Relaxed crystal structures

Hf3BN5 (R-3c), relaxed in r2SCAN:
{"group": "R-3c", "cell": {"a": 8.66, "c": 10.313}, "sites": [["Hf", "18e", 0.2142, 0, 0.25], ["B", "6b", 0, 0, 0], ["N", "12c", 0, 0, 0.1272], ["N", "18e", 0.712, 0, 0.25]]}

Hf3BN5 (Pbam), relaxed in r2SCAN:
{"group": "Pbam", "cell": {"a": 9.751, "b": 13.044, "c": 3.251}, "sites": [["Hf", "2a", 0, 0, 0], ["Hf", "2d", 0, 0.5, 0.5], ["Hf", "4g", 0.0007, 0.2818, 0], ["Hf", "4h", 0.2326, 0.1237, 0.5], ["B", "4h", 0.2794, 0.361, 0.5], ["N", "4h", 0.8529, 0.04, 0.5], ["N", "4g", 0.3849, 0.0722, 0], ["N", "4h", 0.6257, 0.1471, 0.5], ["N", "4g", 0.1036, 0.1432, 0], ["N", "4h", 0.8598, 0.2376, 0.5]]}

Hf3BN5 (P2/m), relaxed in r2SCAN:
{"group": "P2/m", "cell": {"a": 11.259, "b": 3.232, "c": 5.724, "beta": 95.03}, "sites": [["Hf", "1b", 0, 0.5, 0], ["Hf", "1c", 0, 0, 0.5], ["Hf", "1e", 0.5, 0.5, 0], ["Hf", "1h", 0.5, 0.5, 0.5], ["Hf", "2m", 0.2723, 0, 0.2114], ["B", "2n", 0.2369, 0.5, 0.7033], ["N", "2m", 0.0926, 0, 0.187], ["N", "2n", 0.1057, 0.5, 0.6808], ["N", "2n", 0.3016, 0.5, 0.9468], ["N", "2n", 0.3025, 0.5, 0.4837], ["N", "2m", 0.4799, 0, 0.2464]]}

Hf3BN5 (P4/ncc), relaxed in r2SCAN:
{"group": "P4/ncc", "origin": 1, "cell": {"a": 6.077, "c": 9.787}, "sites": [["Hf", "8f", 0.1834, 0.1834, 0.25], ["Hf", "4c", 0, 0.5, 0.9859], ["B", "4b", 0, 0, 0], ["N", "4c", 0, 0.5, 0.2009], ["N", "16g", 0.1764, 0.9023, 0.1017]]}

Hf3BN5 (P3), relaxed in r2SCAN:
{"group": "P3", "cell": {"a": 6.532, "c": 21.514}, "sites": [["N", "1a", 0, 0, 0], ["N", "3d", 0.5035, 0.0069, 0.0001], ["Hf", "1b", "1/3", "2/3", 0.0321], ["Hf", "3d", 0.835, 0.67, 0.0343], ["N", "1c", "2/3", "1/3", 0.1126], ["N", "3d", 0.1801, 0.3602, 0.1091], ["Hf", "3d", 0.497, -0.0059, 0.1576], ["N", "1b", "1/3", "2/3", 0.2265], ["N", "3d", 0.8295, 0.6591, 0.2305], ["Hf", "1c", "2/3", "1/3", 0.2854], ["Hf", "3d", 0.1673, 0.3347, 0.2844], ["N", "1a", 0, 0, 0.3445], ["N", "3d", 0.5043, 0.0089, 0.3382], ["Hf", "3d", 0.8405, 0.6817, 0.4114], ["N", "1c", "2/3", "1/3", 0.4606], ["N", "3d", 0.1619, 0.3232, 0.4579], ["Hf", "3d", 0.5013, 0.0018, 0.5284], ["N", "1b", "1/3", "2/3", 0.5732], ["N", "3d", 0.8191, 0.6384, 0.5772], ["Hf", "1c", "2/3", "1/3", 0.6533], ["Hf", "3d", 0.1646, 0.3294, 0.6517], ["N", "1a", 0, 0, 0.6864], ["N", "3d", 0.4964, -0.0073, 0.6859], ["B", "1a", 0, 0, 0.8429], ["B", "3d", 0.1426, 0.4285, 0.8435], ["B", "3d", 0.8573, 0.5713, 0.8429], ["N", "1b", "1/3", "2/3", 0.8446], ["N", "3d", 0.4761, 0.0955, 0.8429], ["N", "3d", 0.1905, 0.2382, 0.8431]]}

Hf3BN5 (Pbam), relaxed in r2SCAN:
{"group": "Pbam", "cell": {"a": 19.495, "b": 13.04, "c": 3.249}, "sites": [["Hf", "2b", 0, 0, 0.5], ["Hf", "2d", 0, 0.5, 0.5], ["Hf", "4h", 0.1351, 0.8882, 0.5], ["Hf", "4g", 0.1237, 0.1096, 0], ["Hf", "4g", 0.1253, 0.3931, 0], ["Hf", "4g", 0.1195, 0.6691, 0], ["Hf", "4h", 0.2392, 0.2562, 0.5], ["B", "4h", 0.0141, 0.2496, 0.5], ["B", "4h", 0.2662, 0.0289, 0.5], ["N", "4h", 0.937, 0.2493, 0.5], ["N", "4h", 0.0527, 0.1495, 0.5], ["N", "4h", 0.0532, 0.347, 0.5], ["N", "4g", 0.9295, 0.0406, 0], ["N", "4g", 0.9304, 0.4681, 0], ["N", "4h", 0.1891, 0.0424, 0.5], ["N", "4h", 0.3001, 0.9283, 0.5], ["N", "4h", 0.3076, 0.1257, 0.5], ["N", "4g", 0.1752, 0.2464, 0], ["N", "4g", 0.1852, 0.8145, 0]]}

Sn3BN5 (Pbam), relaxed in r2SCAN:
{"group": "Pbam", "cell": {"a": 9.806, "b": 12.892, "c": 3.277}, "sites": [["Sn", "2a", 0, 0, 0], ["Sn", "2d", 0, 0.5, 0.5], ["Sn", "4g", -0.0038, 0.2809, 0], ["Sn", "4h", 0.2336, 0.1195, 0.5], ["B", "4h", 0.2729, 0.3624, 0.5], ["N", "4h", 0.8515, 0.0385, 0.5], ["N", "4g", 0.386, 0.0772, 0], ["N", "4h", 0.6209, 0.141, 0.5], ["N", "4g", 0.1015, 0.1446, 0], ["N", "4h", 0.849, 0.2375, 0.5]]}

Sn3BN5 (P2/m), relaxed in r2SCAN:
{"group": "P2/m", "cell": {"a": 11.082, "b": 3.268, "c": 5.757, "beta": 94.71}, "sites": [["Sn", "1b", 0, 0.5, 0], ["Sn", "1c", 0, 0, 0.5], ["Sn", "1e", 0.5, 0.5, 0], ["Sn", "1h", 0.5, 0.5, 0.5], ["Sn", "2m", 0.2748, 0, 0.2148], ["B", "2n", 0.2398, 0.5, 0.7083], ["N", "2m", 0.0917, 0, 0.1877], ["N", "2n", 0.1067, 0.5, 0.688], ["N", "2n", 0.3054, 0.5, 0.9471], ["N", "2n", 0.3056, 0.5, 0.4907], ["N", "2m", 0.4702, 0, 0.2452]]}

Hf3BN5 (Pnma), relaxed in r2SCAN:
{"group": "Pnma", "cell": {"a": 9.422, "b": 3.298, "c": 13.185}, "sites": [["Hf", "4c", 0.0369, 0.25, 0.1047], ["Hf", "4c", 0.1889, 0.25, 0.5067], ["Hf", "4c", 0.2339, 0.25, 0.7841], ["B", "4c", 0.4872, 0.25, 0.1592], ["N", "4c", 0.1266, 0.25, 0.9485], ["N", "4c", 0.1422, 0.25, 0.3448], ["N", "4c", 0.3331, 0.25, 0.6404], ["N", "4c", 0.4118, 0.25, 0.0639], ["N", "4c", 0.4122, 0.25, 0.2561]]}

Sn3BN5 (Pnma), relaxed in r2SCAN:
{"group": "Pnma", "cell": {"a": 9.574, "b": 3.308, "c": 13.022}, "sites": [["Sn", "4c", 0.03, 0.25, 0.1063], ["Sn", "4c", 0.1937, 0.25, 0.5113], ["Sn", "4c", 0.2346, 0.25, 0.7846], ["B", "4c", 0.4863, 0.25, 0.1547], ["N", "4c", 0.1215, 0.25, 0.9458], ["N", "4c", 0.142, 0.25, 0.3514], ["N", "4c", 0.3364, 0.25, 0.6405], ["N", "4c", 0.4095, 0.25, 0.0609], ["N", "4c", 0.4142, 0.25, 0.2545]]}

Hf3BN5 (Pnma), relaxed in r2SCAN+rVV10:
{"group": "Pnma", "cell": {"a": 9.401, "b": 3.29, "c": 13.166}, "sites": [["Hf", "4c", 0.0366, 0.25, 0.1047], ["Hf", "4c", 0.1892, 0.25, 0.5064], ["Hf", "4c", 0.2339, 0.25, 0.7838], ["B", "4c", 0.4872, 0.25, 0.1591], ["N", "4c", 0.1268, 0.25, 0.9484], ["N", "4c", 0.1424, 0.25, 0.3447], ["N", "4c", 0.333, 0.25, 0.6403], ["N", "4c", 0.412, 0.25, 0.0637], ["N", "4c", 0.4122, 0.25, 0.2561]]}

Hf3BN5 (P21/c), relaxed in r2SCAN+rVV10:
{"group": "P2_1/c", "cell": {"a": 8.319, "b": 8.703, "c": 6.061, "beta": 102.77}, "sites": [["Hf", "4e", 0.0275, 0.1853, 0.4905], ["Hf", "4e", 0.3077, 0.5335, 0.849], ["Hf", "4e", 0.3848, 0.1543, 0.8588], ["B", "4e", 0.2286, 0.616, 0.3298], ["N", "4e", 0.1518, 0.7328, 0.8063], ["N", "4e", 0.1725, 0.5038, 0.1422], ["N", "4e", 0.1792, 0.1783, 0.2302], ["N", "4e", 0.354, 0.5617, 0.5187], ["N", "4e", 0.4648, 0.1485, 0.5567]]}
